Relaxed point defects in Ag2CdSnSeS3 (Cm)

Each is one defect in a periodic cell, named by the atoms that it adds and removes. Nearby atoms may have rearranged, and its site needn't be the most stable one. Unless it was free, the lattice is the bulk crystal's, which may come from another functional.

Ag in place of one Sn atom (Ag13Cd6S18Se6Sn5, charge +3, atomic moments summing to 1.5 μB), relaxed in r2SCAN+rVV10:
48
Lattice="8.1808 -4.0459 -5.9978 -8.2478 4.0459 -6.0034 8.2143 8.0919 0.0028" pbc="T T T"
S 1.988 2.164 -10.583
S 6.122 6.19 -10.549
Cd 2.005 0.009 -9.172
Sn 6.068 8.152 -9.126
Sn 1.934 4.048 -9.021
Cd 6.11 4.129 -9.026
S 4.143 0.035 -7.843
S 4.108 8.097 -7.688
Se 8.023 -0.024 -7.632
S 0.003 4.034 -7.551
S 8.245 4.002 -7.589
Se -0.129 8.102 -7.555
Se 8.099 8.097 -7.575
Se 3.959 3.997 -7.438
Se -4.217 4.066 -7.41
Se 12.19 4.099 -7.424
Ag 4.044 -1.644 -6.097
Ag 4.049 1.678 -6.076
Ag 8.203 -2.059 -6.036
Ag 12.338 1.793 -5.977
Ag 8.216 2.03 -6.044
Ag 8.196 5.962 -5.994
Ag 4.101 6.277 -5.989
Ag -0.016 10.257 -6.007
Ag -0.056 2.047 -5.91
Ag -0.054 6.003 -5.935
Ag -4.047 6.347 -5.88
Ag 4.148 9.882 -5.923
S 6.097 -2.043 -4.593
S 2.053 1.921 -4.558
S 10.242 1.9 -4.551
S 6.109 2.053 -4.588
S 6.14 5.96 -4.557
S 2.037 9.997 -4.569
S -2.065 1.958 -4.524
S -2.045 6.144 -4.512
S 2.03 6.155 -4.544
S 10.265 6.194 -4.549
Ag -2.091 4.047 -3.35
Cd 10.247 4.047 -3.153
Cd 2.019 4.04 -3.098
Sn 6.107 4 -3.128
Sn 2.061 0.008 -3.027
Cd 6.147 0.004 -3.026
Cd 6.137 8.021 -3.036
Sn 2.019 8.085 -3.047
S 4.144 4.026 -1.687
S 0.072 0.048 -1.612

Ag in place of one Sn atom (Ag13Cd6S18Se6Sn5, charge -2, atomic moments summing to 0.8 μB), relaxed in r2SCAN+rVV10:
48
Lattice="8.1808 -4.0459 -5.9978 -8.2478 4.0459 -6.0034 8.2143 8.0919 0.0028" pbc="T T T"
S 2.041 2.081 -10.533
S 6.103 6.155 -10.539
Cd 6.122 3.944 -9.185
Sn 2.002 4.027 -9.086
Sn 6.094 8.085 -9.083
Cd 2.175 -0.016 -9.019
S 0.034 4.048 -7.679
S 8.219 4.053 -7.666
S 4.106 8.073 -7.698
S 4.152 0.007 -7.554
Se 8.131 8.082 -7.581
Se 7.989 -0.008 -7.462
Se 4.003 4.047 -7.533
Se -4.256 4.054 -7.525
Se 12.203 4.06 -7.526
Se -0.133 8.104 -7.542
Ag 8.254 -2.108 -5.99
Ag 4.085 -1.831 -5.953
Ag 4.072 1.84 -5.95
Ag 12.327 1.871 -6.012
Ag -0.028 2.15 -6
Ag 8.224 2.113 -6.022
Ag -0.015 5.915 -5.978
Ag 8.176 5.941 -6.006
Ag 4.099 6.22 -5.991
Ag -4.07 6.291 -6.002
Ag 4.111 9.932 -5.989
Ag -0.006 10.269 -5.978
S -2.071 2.054 -4.65
S -2.066 6.026 -4.638
S 6.153 -2.119 -4.541
S 10.263 1.931 -4.545
S 2.008 1.978 -4.513
S 6.15 2.126 -4.538
S 6.139 5.989 -4.531
S 2.041 6.156 -4.532
S 10.215 6.168 -4.526
S 2.041 10.029 -4.538
Ag -2.164 4.03 -3.152
Cd 6.142 8.198 -3.174
Sn 1.981 0.028 -3.071
Cd 6.139 0.002 -3.095
Cd 10.234 4.044 -3.112
Sn 6.091 4.057 -3.078
Sn 2.008 8.093 -3.069
Cd 1.856 4.071 -2.999
S 0.022 0 -1.656
S 4.098 4.074 -1.72

Ag in place of one Sn atom (Ag13Cd6S18Se6Sn5, atomic moments summing to 2.3 μB), relaxed in r2SCAN+rVV10:
48
Lattice="8.1808 -4.0459 -5.9978 -8.2478 4.0459 -6.0034 8.2143 8.0919 0.0028" pbc="T T T"
S 1.989 2.124 -10.559
S 6.109 6.18 -10.547
Cd 2.03 0 -9.1
Sn 1.982 4.034 -9.054
Cd 6.122 4.051 -9.111
Sn 6.071 8.123 -9.106
S 4.104 0.004 -7.726
S 4.103 8.109 -7.695
Se 8.022 0.025 -7.576
S 0.032 4.03 -7.617
S 8.24 4.039 -7.629
Se -0.131 8.092 -7.553
Se 8.084 8.084 -7.559
Se 3.992 4.009 -7.487
Se -4.229 4.06 -7.466
Se 12.201 4.087 -7.477
Ag 8.222 -2.056 -6.047
Ag 4.058 -1.742 -6.033
Ag 4.059 1.747 -6.027
Ag 12.33 1.835 -6.013
Ag -0.037 2.11 -5.956
Ag 8.229 2.092 -6.03
Ag 8.189 5.935 -5.993
Ag -0.022 5.955 -5.973
Ag 4.091 6.259 -6.016
Ag -0.004 10.259 -5.997
Ag -4.062 6.296 -5.91
Ag 4.127 9.921 -5.936
S 6.13 -2.079 -4.566
S -2.057 2.002 -4.57
S 6.138 2.081 -4.56
S -2.029 6.087 -4.563
S 2.043 1.941 -4.525
S 10.259 1.916 -4.538
S 6.131 5.958 -4.548
S 2.049 6.158 -4.531
S 10.239 6.188 -4.527
S 2.03 10.011 -4.547
Ag -2.163 4.042 -3.242
Cd 6.149 -0.001 -3.054
Sn 6.104 4.019 -3.101
Cd 10.24 4.049 -3.128
Sn 2.015 8.091 -3.058
Cd 6.149 8.088 -3.111
Sn 2.018 0.018 -3.032
Cd 1.964 4.055 -3.043
S 4.14 4.03 -1.69
S 0.045 0.018 -1.633

Ag in place of one Sn atom (Ag13Cd6S18Se6Sn5, charge +2, atomic moments summing to 2.3 μB), relaxed in r2SCAN+rVV10:
48
Lattice="8.1808 -4.0459 -5.9978 -8.2478 4.0459 -6.0034 8.2143 8.0919 0.0028" pbc="T T T"
S 2.04 2.134 -10.574
S 6.123 6.154 -10.548
Cd 2.039 -0.003 -9.136
Cd 6.112 4.007 -9.119
Sn 6.076 8.103 -9.111
Sn 1.974 4.039 -9.049
S 4.112 0.025 -7.712
S 4.105 8.064 -7.689
S 0.026 4.037 -7.604
S 8.225 4 -7.632
Se -0.126 8.129 -7.557
Se 8.104 8.071 -7.569
Se 8.049 -0.014 -7.512
Se 3.992 3.996 -7.482
Se -4.241 4.059 -7.46
Se 12.199 4.11 -7.475
Ag 8.229 -2.114 -5.977
Ag 4.051 -1.711 -6.024
Ag 4.044 1.743 -6.005
Ag 12.35 1.86 -6.011
Ag -0.068 2.072 -5.968
Ag 8.225 2.094 -5.996
Ag 8.171 5.92 -6.005
Ag -0.025 5.998 -5.992
Ag 4.085 6.232 -5.992
Ag 4.139 9.89 -5.98
Ag -0.009 10.288 -6
Ag -4.023 6.31 -5.946
S 6.11 -2.08 -4.561
S 10.275 1.909 -4.554
S -2.083 2.084 -4.587
S 6.115 2.091 -4.559
S -2.026 6.013 -4.577
S 6.127 5.995 -4.551
S 2.048 10.006 -4.571
S 2.003 1.949 -4.543
S 2.021 6.147 -4.54
S 10.224 6.185 -4.547
Ag -2.1 4.043 -3.13
Sn 6.105 4.045 -3.11
Cd 10.245 4.047 -3.147
Cd 1.981 4.05 -3.059
Sn 2.012 8.089 -3.062
Cd 6.13 8.141 -3.121
Sn 2.015 0.015 -3.047
Cd 6.148 0.005 -3.042
S 4.14 4.056 -1.682
S 0.031 0.051 -1.64

One Sn vacancy (Ag12Cd6S18Se6Sn5, charge -4), relaxed in r2SCAN+rVV10:
47
Lattice="8.1808 -4.0459 -5.9978 -8.2478 4.0459 -6.0034 8.2143 8.0919 0.0028" pbc="T T T"
S 1.998 2.09 -10.547
S 6.08 6.133 -10.499
Cd 6.123 3.851 -9.192
Sn 1.989 4.01 -9.077
Sn 6.096 8.117 -9.1
Cd 2.267 -0.008 -8.999
S 4.351 -0.001 -7.789
Se 7.747 -0.004 -7.767
S 0.027 4.041 -7.654
S 4.104 8.111 -7.698
Se -0.073 0.039 -7.614
S 8.232 4.035 -7.633
Se -4.246 4.042 -7.507
Se 3.983 4.024 -7.505
Se 12.199 4.076 -7.506
Se -0.138 8.029 -7.533
Ag 8.28 -1.867 -6.121
Ag 8.257 1.881 -6.147
Ag 4.047 -1.654 -6.045
Ag 4.033 1.642 -6.038
Ag 12.313 1.857 -6.036
Ag 8.17 5.984 -6.035
Ag 4.109 6.226 -6.006
Ag -0.037 10.224 -5.994
Ag -0.134 2.149 -5.903
Ag -0.134 5.863 -5.852
Ag -3.97 6.313 -5.936
Ag 4.242 9.912 -5.901
S 6.143 -2.109 -4.591
S 6.157 2.11 -4.591
S 10.242 1.921 -4.541
S 2.044 1.968 -4.512
S -2.087 2.252 -4.454
S 6.15 6.005 -4.494
S 2.058 6.154 -4.523
S 10.223 6.166 -4.524
S 2.023 10.018 -4.546
S -2.119 5.836 -4.45
Cd 6.163 8.29 -3.188
Sn 1.989 0.035 -3.06
Cd 6.142 0 -3.108
Sn 6.092 4.019 -3.1
Cd 10.228 4.04 -3.113
Sn 2.008 8.093 -3.066
Cd 1.787 4.058 -2.931
S 4.099 4.033 -1.735
S 0.043 0.007 -1.619

One Sn vacancy (Ag12Cd6S18Se6Sn5, charge -2, atomic moments summing to 1.5 μB), relaxed in r2SCAN+rVV10:
47
Lattice="8.1808 -4.0459 -5.9978 -8.2478 4.0459 -6.0034 8.2143 8.0919 0.0028" pbc="T T T"
S 2.016 2.117 -10.594
S 6.1 6.137 -10.505
Cd 6.113 3.887 -9.179
Cd 2.25 0.005 -9.054
Sn 1.977 4.021 -9.075
Sn 6.094 8.115 -9.097
S 4.462 0.002 -7.96
S 0.013 4.046 -7.657
S 4.125 8.102 -7.664
Se 7.895 -0.058 -7.636
Se -0.055 0.052 -7.608
S 8.217 4.055 -7.63
Se 3.97 3.944 -7.495
Se -4.248 4.049 -7.477
Se 12.184 4.157 -7.474
Se -0.148 8.046 -7.541
Ag 3.926 -1.484 -6.129
Ag 3.982 1.506 -6.122
Ag 8.242 1.969 -6.111
Ag 8.203 -2.047 -6.016
Ag 12.337 1.899 -6.043
Ag 8.174 5.99 -6.017
Ag 4.096 6.173 -6.032
Ag -0.013 10.24 -5.988
Ag -0.15 2.164 -5.909
Ag -0.156 5.886 -5.87
Ag -3.921 6.302 -5.891
Ag 4.279 9.914 -5.868
S 6.054 -2.106 -4.585
S 2.036 1.948 -4.552
S 10.246 1.92 -4.553
S 6.103 2.103 -4.602
S 2.055 10.017 -4.559
S 6.131 5.997 -4.51
S 2.034 6.172 -4.533
S 10.237 6.17 -4.517
S -2.053 2.257 -4.402
S -2.082 5.814 -4.385
Cd 6.124 8.242 -3.176
Cd 6.123 0.007 -3.098
Sn 6.08 4.016 -3.109
Cd 10.248 4.036 -3.099
Sn 2 8.103 -3.055
Sn 1.999 0.033 -3.046
Cd 1.87 4.062 -3.017
S 4.108 4.035 -1.694
S 0.026 -0.008 -1.646

One Sn vacancy (Ag12Cd6S18Se6Sn5), loosely relaxed in r2SCAN+rVV10:
47
Lattice="8.1808 -4.0459 -5.9978 -8.2478 4.0459 -6.0034 8.2143 8.0919 0.0028" pbc="T T T"
S 1.629 2.279 -10.629
S 6.195 6.258 -10.446
Cd 2.165 0.205 -9.243
Cd 6.077 4.002 -9.197
Sn 1.96 4.042 -9.001
Cd -2.04 4.127 -8.968
Sn 6.228 8.176 -8.983
Cd 2.228 8.149 -8.913
Se 6.353 -0.487 -8.476
S 4.258 -0.192 -7.687
S 8.239 3.988 -7.7
Se 0.081 0.097 -7.484
Se 3.991 3.992 -7.465
S 0.044 4.125 -7.519
Se 0.01 8.158 -7.456
S 4.325 8.21 -7.462
Se 12.255 3.95 -7.446
Se -4.175 4.267 -7.401
Ag 7.329 -2.012 -6.513
Ag 4.253 1.703 -6.067
Ag 8.244 5.9 -6.076
Ag 4.017 6.18 -5.963
Ag 12.444 1.726 -5.94
Ag -3.897 2.111 -5.882
Ag -0.429 5.996 -5.94
Ag 12.123 6.14 -5.913
Ag -0.104 2.228 -5.848
Ag 0.105 10.306 -5.847
Ag 8.463 2.662 -5.661
Ag -4.328 6.468 -5.743
S 2.12 1.895 -4.606
S 6.275 2.102 -4.552
S 6.165 5.927 -4.587
S 1.862 6.287 -4.62
S -2.319 6.013 -4.481
S 2.185 10.08 -4.471
S 6.032 -2.004 -4.42
S 10.451 1.994 -4.384
S 10.166 6.174 -4.399
S -2.015 2.095 -4.182
Cd 2.704 4.158 -3.674
Sn 6.307 4.036 -3.055
Sn 2.117 0.053 -2.986
Cd 6.242 7.908 -3.011
Sn 2.085 8.126 -3.023
S 4.266 4.023 -1.744
S 0.147 0.034 -1.566

One Sn vacancy (Ag12Cd6S18Se6Sn5, charge +2), relaxed in r2SCAN+rVV10:
47
Lattice="8.1808 -4.0459 -5.9978 -8.2478 4.0459 -6.0034 8.2143 8.0919 0.0028" pbc="T T T"
S 2.082 2.146 -10.534
S 6.181 6.139 -10.509
Cd 1.932 0.005 -9.142
Cd 6.042 4.021 -9.098
Sn 1.949 4.068 -9.048
Sn 6.075 8.064 -9.024
S 4.211 -0.017 -7.797
S 8.173 3.843 -7.71
S -0.037 4.052 -7.679
Se -4.245 4.01 -7.57
S 4.144 8.072 -7.57
Se 3.956 4.037 -7.496
Se 12.163 4.064 -7.53
Se -0.057 8.145 -7.458
Se 8.093 8.066 -7.46
Ag 4.031 -1.815 -6.053
Ag 4.081 1.809 -6.067
Ag 8.199 5.75 -6.079
Ag -4.079 6.163 -6.072
Ag -0.027 10.471 -6.099
Ag 12.423 1.92 -5.987
Ag -0.171 2.183 -5.998
Ag -0.183 5.931 -6.012
Ag 4.039 9.976 -5.958
Ag 4.095 6.173 -5.903
Ag 8.25 -2.575 -5.637
Ag 8.276 2.565 -5.627
S 1.981 1.899 -4.65
S 1.921 6.147 -4.588
S 10.219 6.148 -4.567
S 6.071 -2.16 -4.547
S 10.359 1.944 -4.519
S 6.097 2.134 -4.538
S -2.176 2.312 -4.486
S -2.167 5.801 -4.469
S 6.188 5.997 -4.53
S 1.958 10.012 -4.539
Cd 2.61 4.019 -3.503
Sn 2.008 -0.002 -3.115
Cd 6.137 -0.021 -3.148
Cd 10.324 4.062 -3.064
Sn 1.979 8.067 -3.083
Cd 6.085 8.126 -3.122
Se -2.1 4.049 -3.043
Sn 6.227 4.069 -3.045
S 0.014 0.223 -1.753
S 4.245 4.062 -1.63

One Sn vacancy (Ag12Cd6S18Se6Sn5, charge -3, atomic moments summing to 0.8 μB), relaxed in r2SCAN+rVV10:
47
Lattice="8.1808 -4.0459 -5.9978 -8.2478 4.0459 -6.0034 8.2143 8.0919 0.0028" pbc="T T T"
S 2.039 2.109 -10.59
S 6.103 6.123 -10.515
Cd 6.114 3.853 -9.196
Sn 1.986 4.017 -9.082
Sn 6.114 8.09 -9.094
Cd 2.287 0.008 -9.043
S 4.354 -0.007 -7.753
Se 7.77 -0.012 -7.701
S 0.025 4.041 -7.655
S 4.121 8.102 -7.694
Se -0.036 0.029 -7.618
S 8.222 4.034 -7.649
Se -4.25 4.048 -7.505
Se 3.981 4.02 -7.517
Se 12.199 4.078 -7.514
Se -0.152 8.052 -7.543
Ag 8.26 -1.925 -6.075
Ag 8.239 1.926 -6.102
Ag 4.072 -1.672 -6.013
Ag 4.034 1.644 -6.014
Ag 12.33 1.869 -6.028
Ag 8.163 5.966 -6.035
Ag 4.093 6.213 -5.999
Ag -0.003 10.242 -5.988
Ag -0.187 2.136 -5.919
Ag -0.171 5.884 -5.868
Ag -3.91 6.31 -5.943
Ag 4.268 9.911 -5.904
S 6.146 -2.123 -4.568
S 10.241 1.924 -4.557
S 6.131 2.121 -4.578
S 2.062 10.02 -4.556
S 2.003 1.957 -4.548
S 6.14 6.013 -4.51
S 2.018 6.16 -4.547
S 10.225 6.168 -4.537
S -2.087 2.281 -4.419
S -2.113 5.803 -4.407
Cd 6.152 8.286 -3.192
Sn 1.988 0.032 -3.066
Cd 6.139 0.002 -3.098
Sn 6.068 4.041 -3.098
Cd 10.233 4.043 -3.113
Sn 2.006 8.093 -3.07
Cd 1.779 4.056 -2.995
S 4.068 4.039 -1.73
S 0.036 0.006 -1.637

One Sn vacancy (Ag12Cd6S18Se6Sn5, charge -1, atomic moments summing to 0.7 μB), relaxed in r2SCAN+rVV10:
47
Lattice="8.1808 -4.0459 -5.9978 -8.2478 4.0459 -6.0034 8.2143 8.0919 0.0028" pbc="T T T"
S 2.175 2.138 -10.643
S 6.099 6.121 -10.514
Cd 1.441 -0.025 -9.609
Cd 6.045 3.835 -9.238
Sn 1.978 3.99 -9.057
Cd -2.146 4.029 -8.966
Sn 5.944 8.008 -8.999
S 5.514 0.003 -7.707
S 8.152 4.03 -7.66
S 0.042 4.044 -7.62
S 3.977 8.002 -7.598
Se -0.216 8.23 -7.562
Se 3.975 3.848 -7.484
Se 12.168 4.212 -7.483
Se 8.059 8.02 -7.538
Se -4.308 4.103 -7.411
Se 7.681 -0.065 -7.162
Ag -3.627 6.594 -6.156
Ag 4.233 -1.433 -6.129
Ag 4.228 1.468 -6.08
Ag -3.719 1.822 -6.053
Ag 12.366 1.904 -6.101
Ag -0.26 6.033 -6.044
Ag 3.967 6.037 -5.955
Ag -0.09 2.132 -5.95
Ag 8.265 2.247 -5.898
Ag 8.247 5.831 -5.899
Ag 0.054 10.409 -5.918
Ag 8.258 -2.376 -5.838
S 2.115 1.926 -4.61
S 6.096 6.004 -4.563
S 10.403 6.205 -4.622
S 2.179 9.932 -4.62
S 10.326 1.911 -4.51
S -2.119 5.789 -4.482
S 1.884 6.13 -4.502
S 6.117 -2.17 -4.422
S 6.144 2.118 -4.436
S -1.988 2.281 -4.433
Cd 6.048 8.249 -3.261
Cd 1.39 3.985 -3.176
Cd 10.166 4.085 -3.151
Sn 2.038 0.022 -3.084
Sn 5.945 4.103 -3.062
Sn 1.968 8.073 -3.034
S 3.845 4.146 -1.833
S 0.004 0.015 -1.745

One Sn vacancy (Ag12Cd6S18Se6Sn5, charge +1, atomic moments summing to 0.7 μB), relaxed in r2SCAN+rVV10:
47
Lattice="8.1808 -4.0459 -5.9978 -8.2478 4.0459 -6.0034 8.2143 8.0919 0.0028" pbc="T T T"
S 2.119 2.095 -10.533
S 6.17 6.146 -10.534
Cd 6.057 3.995 -9.154
Sn 1.981 4.029 -9.075
Cd 2.005 -0.005 -9.039
Sn 6.059 8.06 -9.05
S 8.184 3.879 -7.721
S -0.004 4.035 -7.707
S 4.095 8.063 -7.651
S 4.068 0.018 -7.555
Se -4.255 4.006 -7.52
Se 12.186 4.043 -7.527
Se 3.982 4.077 -7.519
Se 8.06 8.029 -7.489
Se -0.07 8.174 -7.473
Ag -0.114 2.153 -6.065
Ag 8.185 5.755 -6.063
Ag -0.077 5.924 -6.085
Ag 4.032 -1.89 -5.981
Ag 4.05 1.938 -5.963
Ag 12.407 1.897 -5.99
Ag -4.013 6.192 -6.048
Ag 4.09 9.904 -5.964
Ag 0.023 10.464 -6.038
Ag 4.113 6.224 -5.929
Ag 8.257 2.552 -5.677
Ag 8.274 -2.576 -5.624
S 1.932 1.915 -4.584
S 10.329 1.906 -4.553
S -2.1 2.168 -4.573
S -2.045 5.934 -4.57
S 1.957 6.193 -4.598
S 6.096 -2.141 -4.538
S 6.112 2.127 -4.511
S 6.174 5.986 -4.527
S 10.185 6.16 -4.54
S 2.014 10.039 -4.523
Cd 2.541 4.055 -3.496
Cd 6.099 8.152 -3.151
Sn 2 -0.002 -3.069
Cd 6.114 -0.022 -3.107
Cd 10.266 4.035 -3.115
Se -2.366 4.051 -3.148
Sn 2.002 8.098 -3.074
Sn 6.199 4.074 -3.036
S 0.003 0.186 -1.715
S 4.203 4.06 -1.653
